Relaxed structures from a DFT study of C on O's site next to Mg on Si's site in SiO2 (P3221)

They can include metastable forms, forms that only their symmetry keeps from distorting, and reference structures, such as a clean host or a free molecule. Many lattices were held, and may come from another functional. Learned potentials proposed many of the starting structures, and made any amorphous part.

A supercell with the defect (1 C, 1 Mg, 95 O and 47 Si atoms, net moment 2 μB), relaxed in HSE06:
144
Lattice="-12.2981 4.2602 0 -2.4596 -12.7805 0 7.3788 4.2602 10.8321" pbc="T T T"
Si -6.065 -10.552 0.033
Si -8.53 -6.268 0.025
Si -11.025 -2.064 0.042
Si -6.079 -2.024 0.018
Si -1.076 -1.941 0.001
O -2.109 -6.221 0.474
O -11.926 2.739 0.537
O -12.003 -5.993 0.613
O -4.567 -1.899 0.584
O -7.024 2.526 0.57
O -4.609 -10.382 0.69
O -7.069 -6.039 0.658
O -9.551 -1.823 0.655
O -4.601 -6.817 1.105
O -9.494 1.853 1.135
O -2.138 -11.009 1.183
O -9.55 -6.679 1.203
O -12.02 -2.569 1.197
O -7.063 -2.484 1.203
O -4.609 1.749 1.2
O -2.027 -2.452 1.292
Si -10.991 2.057 1.72
Si -1.234 -6.675 1.786
Si -6.025 -6.515 1.787
Si -11.021 -6.432 1.816
Si -8.539 -2.25 1.828
Si -3.584 -2.209 1.793
Si -6.084 2.042 1.78
Si -3.587 -10.836 1.852
O 0.63 -3.532 2.173
O -1.743 -8.129 2.32
O -6.536 -7.852 2.513
O -11.509 -7.801 2.502
O -9.009 -3.621 2.522
O -1.551 0.53 2.506
O -6.627 0.689 2.452
O -3.888 -3.581 2.589
Mg -1.102 -3.839 2.739
O -3.634 -0.989 2.837
O -1.441 -5.636 2.94
O -10.997 -5.271 2.936
O -5.877 -5.324 2.864
O 1.407 -1.11 2.922
O -6.039 3.208 2.89
O -3.6 -9.757 3.05
O -8.474 -1.099 2.951
Si -7.48 -8.558 3.611
Si -2.627 -8.582 3.589
Si -10.036 -4.184 3.634
Si -4.972 -4.244 3.621
Si -2.459 -0.195 3.61
Si -7.546 0.036 3.603
Si -9.994 4.279 3.606
O -3.54 -7.423 4.243
O -5.931 -3.097 4.209
O -10.922 -2.972 4.234
O -1.551 -1.362 4.318
O -8.483 1.144 4.288
O 1.318 1.107 4.277
O -8.353 -7.443 4.372
O -3.134 0.836 4.626
O -4.072 3.373 4.597
O -6.575 -0.603 4.726
O -1.676 -9.152 4.768
O -9.156 -4.924 4.776
O -4.113 -4.908 4.801
O -0.561 -3.735 4.796
O -9.064 3.655 4.775
C 0.565 -4.465 4.952
Si -8.559 -6.261 5.449
Si -3.631 -6.321 5.416
Si 1.193 -6.134 5.413
Si -6.089 -1.99 5.377
Si 1.276 2.245 5.416
Si -8.54 2.282 5.425
Si -1.011 -2.282 5.523
Si -3.518 2.157 5.483
O 2.741 2.458 6.044
O -7.133 -5.934 6.122
O -4.648 -1.751 6.063
O -9.631 -1.67 6.061
O -7.074 2.512 6.051
O -2.228 -6.073 6.153
O 0.293 -1.688 6.215
O -2.176 2.649 6.221
O -4.7 -6.803 6.528
O -7.163 -2.508 6.463
O 0.252 -6.794 6.553
O -2.191 -2.579 6.553
O 2.769 -2.47 6.608
O -4.624 1.736 6.575
O 0.273 1.768 6.588
O -7.102 6 6.602
Si -6.112 -6.506 7.236
Si -3.642 -2.277 7.206
Si -8.597 -2.246 7.16
Si -6.078 2.004 7.214
Si 3.733 1.991 7.22
Si -1.171 -6.556 7.26
Si 1.348 -2.258 7.317
Si -1.146 2.029 7.296
O 3.188 -7.885 7.829
O -4.191 -3.647 7.826
O -6.6 0.62 7.848
O -1.635 -7.948 7.918
O 0.786 -3.641 7.92
O -1.705 0.625 7.852
O 3.228 0.622 7.901
O -4.191 4.902 7.882
O 3.837 -5.424 8.341
O -5.997 -5.417 8.416
O -1.053 -5.428 8.411
O -3.51 -1.175 8.366
O -6.023 3.128 8.371
O 3.776 3.138 8.353
O 1.412 -1.174 8.494
O -1.016 3.063 8.519
Si 2.262 -8.514 8.993
Si -5.079 -4.249 9.03
Si -7.556 -0.006 8.987
Si -2.603 -0.021 9.03
Si -0.136 -4.289 9.082
Si 2.33 0.003 9.085
Si -5.073 4.233 9.056
Si -0.106 4.253 9.097
O 3.74 -3.137 9.557
O 1.346 -7.382 9.675
O -1.091 -3.171 9.737
O -6.012 -3.107 9.672
O -3.558 1.071 9.709
O 1.342 1.123 9.688
O -1.058 5.412 9.668
O -5.981 5.36 9.782
O -4.076 -4.835 10.143
O 0.819 -4.895 10.233
O -6.648 -0.621 10.169
O -1.627 -0.643 10.151
O 3.284 -0.61 10.234
O -4.126 3.561 10.163
O 5.614 3.604 10.167
O 0.842 3.661 10.267
Si 3.772 -2.062 10.765
Si -6.09 -1.98 10.829
Si -1.122 6.564 10.8

A supercell with the defect (1 C, 1 Mg, 95 O and 47 Si atoms), relaxed in HSE06:
144
Lattice="-12.2981 4.2602 0 -2.4596 -12.7805 0 7.3788 4.2602 10.8321" pbc="T T T"
Si -8.444 -6.297 0.041
Si -11.038 -2.065 0.018
Si -6.097 -2.042 0.005
Si -1.184 -1.949 0.006
O -6.926 -6.041 0.544
O -2.194 -5.974 0.646
O -4.66 -10.303 0.677
O -11.5 -5.92 0.69
O -9.637 -1.798 0.744
O -4.692 -1.69 0.707
O -12.036 2.556 0.663
O -7.178 2.653 0.679
Mg -13.231 -5.329 0.931
O -12.111 -2.674 1.089
O -7.146 -2.544 1.123
O -9.598 1.733 1.1
O -4.723 1.822 1.099
O -4.563 -6.883 1.155
O -2.212 -2.402 1.16
O -9.21 -6.872 1.343
O -2.177 -10.892 1.424
Si -6.019 -6.567 1.772
Si -1.219 -6.548 1.783
Si -8.563 -2.297 1.839
Si -3.662 -2.223 1.825
Si -11.024 2.014 1.794
Si -6.148 2.09 1.793
Si -3.666 -10.77 1.88
Si -10.733 -6.611 1.863
O -1.77 -8.01 2.324
O -11.393 -7.985 2.442
O -4.124 -3.657 2.401
O 0.719 -3.64 2.4
O -6.675 0.695 2.406
O -6.582 -7.91 2.451
O -9.052 -3.672 2.514
O -1.805 0.622 2.469
O -5.943 -5.44 2.927
O -1.093 -5.482 2.963
O -8.442 -1.156 2.969
O -3.627 -1.171 3.043
O 1.423 -1.166 2.975
O -6.023 3.159 2.996
O -3.777 -9.617 3.059
O -10.731 -5.62 3.168
Si -2.705 -8.561 3.606
Si -7.527 -8.487 3.624
Si -5.046 -4.274 3.573
Si -0.191 -4.279 3.563
Si -7.522 0.007 3.592
Si -2.688 -0.007 3.643
Si -9.914 4.24 3.59
Si -9.962 -4.319 3.681
O -11.058 -3.228 4.176
O -1.165 -3.16 4.183
O -5.993 -3.134 4.203
O -8.422 -7.319 4.28
O -3.49 -7.332 4.28
O -8.475 1.089 4.305
O -3.629 1.115 4.308
O 1.45 1.107 4.267
O -1.667 -9.18 4.671
O 0.745 -4.92 4.704
O -6.525 -0.615 4.703
O -4.121 -4.855 4.763
O -1.715 -0.638 4.771
O -9.011 3.612 4.778
O -4.147 3.652 4.791
O -9.001 -4.788 4.898
Si 1.23 -6.332 5.306
Si -1.177 -2.037 5.346
Si -3.608 -6.218 5.447
Si -6.061 -2.01 5.359
Si -8.524 2.235 5.438
Si -3.629 2.268 5.43
Si 1.323 2.251 5.39
Si -8.524 -6.226 5.461
O -9.558 -1.9 5.812
O 0.313 -1.845 5.914
O -2.157 2.47 6.045
O -7.075 -6.015 6.122
O -2.156 -5.972 6.092
O -4.626 -1.801 6.062
O -7.069 2.451 6.092
O 2.753 2.529 6.076
O 0.292 -6.763 6.543
O -7.111 -2.489 6.49
O -2.138 -2.54 6.54
O -4.617 -6.679 6.626
O 2.763 -2.485 6.611
O -4.591 1.795 6.635
O 0.303 1.813 6.564
O -7.087 6.024 6.591
Si -8.611 -2.291 7.043
Si 1.264 -2.25 7.149
Si -1.143 -6.507 7.228
Si -3.571 -2.241 7.2
Si -1.149 2.036 7.226
Si 3.752 2.007 7.23
Si -6.069 -6.44 7.296
Si -6.054 2.002 7.256
O 3.202 -7.871 7.819
O 0.761 -3.607 7.843
O -1.659 -7.891 7.864
O -4.062 -3.593 7.93
O -6.521 0.597 7.903
O 3.251 0.618 7.872
O -1.582 0.667 7.952
O -4.086 4.978 8.014
O 3.626 -5.285 8.054
O 1.237 -1.047 8.223
O -3.47 -1.09 8.315
O -1.144 3.218 8.332
O -1.051 -5.41 8.401
O -6.054 -5.233 8.384
O 3.819 3.127 8.391
O -5.996 3.155 8.383
Si -7.476 -0.298 8.846
Si 2.291 -8.491 9.002
Si -0.132 -4.246 9.023
Si -5.113 -4.097 9.028
Si 2.311 -0.105 8.965
Si -0.168 4.304 9.015
Si -2.535 -0.018 9.065
Si -5.078 4.278 9.084
O -6.12 -2.734 9.212
O 1.355 -7.366 9.666
O -1.088 -3.135 9.684
C -6.345 -1.566 9.723
O -3.514 1.107 9.68
O -6.037 5.393 9.735
O -1.031 5.515 9.654
O 1.508 1.011 9.795
O 3.247 -1.049 9.885
O 4.185 -3.593 9.978
O 0.728 3.556 10.129
O 5.728 3.676 10.129
O 0.843 -4.844 10.157
O -1.631 -0.665 10.233
O -4.194 3.587 10.248
O -4.325 -4.771 10.261
Si 1.286 -6.242 10.831
Si 3.819 -2.239 10.789
Si -1.227 6.619 10.827
